Relaxed structures: P63/mmc Co(0001) on P63/mmc Lu(10-10)

11 cells of Co(0001) on 3 of Lu(10-10), with [5-4-10] along [1-21-3]; the film is strained by +1.5% and −2.5% in the plane and +0.6% along its normal. The learned potential PET-MAD placed the film on the substrate, for up to three pairs of terminations. DFT then relaxed up to 6 Å on each side of the interface, with the rest of the substrate held and the rest of the film rigid, and the same atoms of each slab alone.

The interface (Co66Lu24), relaxed in r2SCAN+rVV10:
90
Lattice="3.4998 5.4603 0 -6.9997 5.4603 0 0 0 34.56" pbc="T T F"
Lu -1.754 4.093 6.538
Lu 1.745 4.093 6.538
Lu -1.754 9.553 6.538
Lu 0 1.362 7.537
Lu -3.5 6.823 7.537
Lu 0 6.823 7.537
Lu -3.501 4.092 9.404
Lu -0.001 4.092 9.404
Lu -3.5 9.553 9.404
Lu -5.252 6.821 10.412
Lu -1.753 6.821 10.412
Lu 1.747 6.821 10.412
Lu -1.746 9.551 12.448
Lu -1.735 4.107 12.477
Lu 1.748 4.096 12.476
Lu 0.002 1.359 13.214
Lu -3.498 6.814 13.189
Lu 0.009 6.848 13.222
Lu -3.499 4.087 15.477
Lu 0.002 4.114 15.5
Lu -3.5 9.576 15.465
Lu -1.725 1.374 15.926
Lu -1.788 6.795 15.906
Lu -5.223 6.856 15.907
Co -2.083 5.09 17.967
Co -0.157 6.619 18.031
Co -4.674 8.606 17.963
Co -2.691 10.151 18.004
Co 0.37 1.679 18.068
Co -1.811 2.73 18.099
Co -4.06 3.592 18.053
Co 2.056 5.532 18.102
Co -4.238 6.048 18.11
Co 0.134 4.142 18.168
Co -2.497 7.697 18.157
Co -2.593 3.852 20.04
Co -4.817 4.809 20.045
Co -0.682 5.319 20.032
Co 1.249 6.792 20.012
Co -5.114 7.295 19.98
Co -0.968 7.782 20.044
Co -3.234 8.828 20.039
Co -0.024 0.346 20.057
Co -0.354 2.807 20.07
Co 1.563 4.308 20.078
Co -2.87 6.296 20.061
Co 0.418 1.663 22.084
Co -1.819 2.66 22.076
Co -4.043 3.648 22.08
Co 0.091 4.152 22.087
Co -2.132 5.136 22.096
Co 2.002 5.641 22.086
Co -4.361 6.132 22.069
Co -0.221 6.626 22.081
Co -2.451 7.624 22.076
Co -4.68 8.603 22.079
Co -2.769 10.102 22.093
Co -0.06 0.343 24.056
Co -0.379 2.825 24.056
Co -2.606 3.818 24.056
Co 1.53 4.314 24.056
Co -4.833 4.811 24.056
Co -0.697 5.307 24.056
Co -2.924 6.3 24.056
Co 1.212 6.796 24.056
Co -5.151 7.293 24.056
Co -1.015 7.789 24.056
Co -3.242 8.782 24.056
Co 0.47 1.667 26.069
Co -1.757 2.66 26.069
Co -3.985 3.652 26.069
Co 0.152 4.149 26.069
Co -2.075 5.142 26.069
Co 2.061 5.638 26.069
Co -4.303 6.134 26.069
Co -0.166 6.631 26.069
Co -2.394 7.624 26.069
Co -4.621 8.616 26.069
Co -2.712 10.106 26.069
Co -0.06 0.343 28.081
Co -0.379 2.825 28.081
Co -2.606 3.818 28.081
Co 1.53 4.314 28.081
Co -4.833 4.811 28.081
Co -0.697 5.307 28.081
Co -2.924 6.3 28.081
Co 1.212 6.796 28.081
Co -5.151 7.293 28.081
Co -1.015 7.789 28.081
Co -3.242 8.782 28.081

The slab of P63/mmc Lu(10-10) alone (Lu24), relaxed in r2SCAN+rVV10:
24
Lattice="3.4998 5.4603 0 -6.9997 5.4603 0 0 0 23.04" pbc="T T F"
Lu -1.754 4.093 6.647
Lu 1.745 4.093 6.647
Lu -1.754 9.553 6.647
Lu 0 1.362 7.647
Lu -3.5 6.823 7.647
Lu 0 6.823 7.647
Lu -3.501 4.092 9.514
Lu -0.001 4.092 9.514
Lu -3.5 9.553 9.514
Lu -5.252 6.821 10.521
Lu -1.753 6.821 10.521
Lu 1.747 6.821 10.521
Lu -1.75 4.092 12.563
Lu 1.75 4.092 12.563
Lu -1.75 9.552 12.563
Lu -0.001 1.362 13.612
Lu -3.501 6.822 13.612
Lu -0.001 6.822 13.612
Lu -3.5 4.092 15.442
Lu 0 4.092 15.442
Lu -3.5 9.553 15.442
Lu -5.25 6.822 16.508
Lu -1.75 6.822 16.508
Lu 1.749 6.822 16.508

The strained slab of P63/mmc Co(0001) alone (Co66), relaxed in r2SCAN+rVV10:
66
Lattice="3.4998 5.4603 0 -6.9997 5.4603 0 0 0 24" pbc="T T F"
Co 0.428 1.668 7.034
Co -1.8 2.66 7.034
Co -4.027 3.653 7.034
Co 0.109 4.149 7.034
Co -2.118 5.142 7.034
Co 2.019 5.639 7.034
Co -4.345 6.135 7.034
Co -0.209 6.631 7.034
Co -2.436 7.624 7.034
Co -4.663 8.617 7.034
Co -2.754 10.106 7.034
Co -0.058 0.346 8.966
Co -0.377 2.828 8.966
Co -2.604 3.821 8.966
Co 1.532 4.317 8.966
Co -4.831 4.813 8.966
Co -0.695 5.31 8.966
Co -2.922 6.303 8.966
Co 1.214 6.799 8.966
Co -5.149 7.295 8.966
Co -1.013 7.792 8.966
Co -3.24 8.784 8.966
Co 0.403 1.662 11.03
Co -1.824 2.655 11.03
Co -4.051 3.647 11.03
Co 0.085 4.144 11.03
Co -2.142 5.137 11.03
Co 1.994 5.633 11.03
Co -4.37 6.129 11.03
Co -0.233 6.626 11.03
Co -2.461 7.619 11.03
Co -4.688 8.611 11.03
Co -2.779 10.101 11.03
Co -0.087 0.343 13.006
Co -0.405 2.825 13.006
Co -2.632 3.818 13.006
Co 1.504 4.314 13.006
Co -4.859 4.811 13.006
Co -0.723 5.307 13.006
Co -2.95 6.3 13.006
Co 1.186 6.796 13.006
Co -5.177 7.293 13.006
Co -1.041 7.789 13.006
Co -3.268 8.782 13.006
Co 0.444 1.667 15.019
Co -1.784 2.66 15.019
Co -4.011 3.652 15.019
Co 0.126 4.149 15.019
Co -2.102 5.142 15.019
Co 2.034 5.638 15.019
Co -4.329 6.135 15.019
Co -0.193 6.631 15.019
Co -2.42 7.624 15.019
Co -4.647 8.617 15.019
Co -2.738 10.106 15.019
Co -0.087 0.343 17.031
Co -0.405 2.825 17.031
Co -2.632 3.818 17.031
Co 1.504 4.314 17.031
Co -4.859 4.811 17.031
Co -0.723 5.307 17.031
Co -2.95 6.3 17.031
Co 1.186 6.796 17.031
Co -5.177 7.293 17.031
Co -1.041 7.789 17.031
Co -3.268 8.782 17.031
